Relaxed surfaces of GdVO4 (I41/amd)

Miller indices refer to the conventional cell with roughly a = 7.2 Å, c = 6.3 Å. A slab's termination, or an adsorbate's site, needn't be the most stable one. Unless it was free, the lattice is the bulk crystal's, which may come from another functional.

A (100) slab with H added as an adsorbate (4 Gd, 1 H, 16 O and 4 V atoms, net moment 1 μB), relaxed in r2SCAN+U with the first 10 atoms held:
25
Lattice="6.3441 0 0 0 7.2143 0 0 0 21.618" pbc="T T F"
O 0.355 1.804 6.499
O 5.986 5.412 6.499
O 4.427 0.493 7.64
O 4.427 3.116 7.639
O 1.914 4.1 7.64
O 1.914 6.723 7.641
V 5.559 1.804 7.696
V 0.782 5.412 7.697
Gd 2.354 1.805 7.837
Gd 3.987 5.411 7.837
O 0.283 1.799 9.078
O 6.097 5.453 9.096
O 3.521 5.305 10.035
O 2.83 1.711 10.053
Gd 0.733 1.823 11.254
Gd 5.489 5.333 11.285
O 5.082 0.437 11.447
V 3.89 1.693 11.434
O 1.112 4.025 11.432
O 4.966 3.031 11.483
V 2.46 5.193 11.493
O 1.252 6.679 11.923
O 2.734 1.671 12.641
O 3.649 5.316 12.669
H 1.666 6.983 12.749

A (100) slab with H added as an adsorbate (4 Gd, 1 H, 16 O and 4 V atoms, net moment 1 μB), relaxed in r2SCAN+U with the first 10 atoms held:
25
Lattice="6.3441 0 0 0 7.2143 0 0 0 21.618" pbc="T T F"
O 0.355 1.804 6.499
O 5.986 5.412 6.499
O 4.427 0.493 7.64
O 4.427 3.116 7.639
O 1.914 4.1 7.64
O 1.914 6.723 7.641
V 5.559 1.804 7.696
V 0.782 5.412 7.697
Gd 2.354 1.805 7.837
Gd 3.987 5.411 7.837
O 0.274 1.796 9.076
O 6.069 5.416 9.085
O 2.831 1.799 10.049
O 3.495 5.425 10.056
Gd 0.784 1.811 11.27
Gd 5.575 5.375 11.29
V 4 1.751 11.363
V 2.441 5.412 11.445
O 5.173 0.461 11.536
O 5.176 3.095 11.458
O 1.298 4.117 11.491
O 1.362 6.751 11.544
O 3.584 5.317 12.653
O 2.749 1.972 12.754
H 2.841 2.857 13.137

A (100) slab (4 Gd, 16 O and 4 V atoms), relaxed in r2SCAN+U with the first 10 atoms held:
24
Lattice="6.3441 0 0 0 7.2143 0 0 0 21.618" pbc="T T F"
O 0.355 1.804 6.499
O 5.986 5.412 6.499
O 4.427 0.493 7.64
O 4.427 3.116 7.639
O 1.914 4.1 7.64
O 1.914 6.723 7.641
V 5.559 1.804 7.696
V 0.782 5.412 7.697
Gd 2.354 1.805 7.837
Gd 3.987 5.411 7.837
O 0.285 1.801 9.079
O 6.057 5.413 9.08
O 2.886 1.803 10.043
O 3.458 5.416 10.039
Gd 0.816 1.804 11.284
Gd 5.525 5.412 11.281
V 3.954 1.806 11.426
V 2.386 5.411 11.421
O 5.085 0.494 11.488
O 5.087 3.117 11.475
O 1.254 4.1 11.472
O 1.255 6.723 11.481
O 2.813 1.81 12.623
O 3.526 5.408 12.619
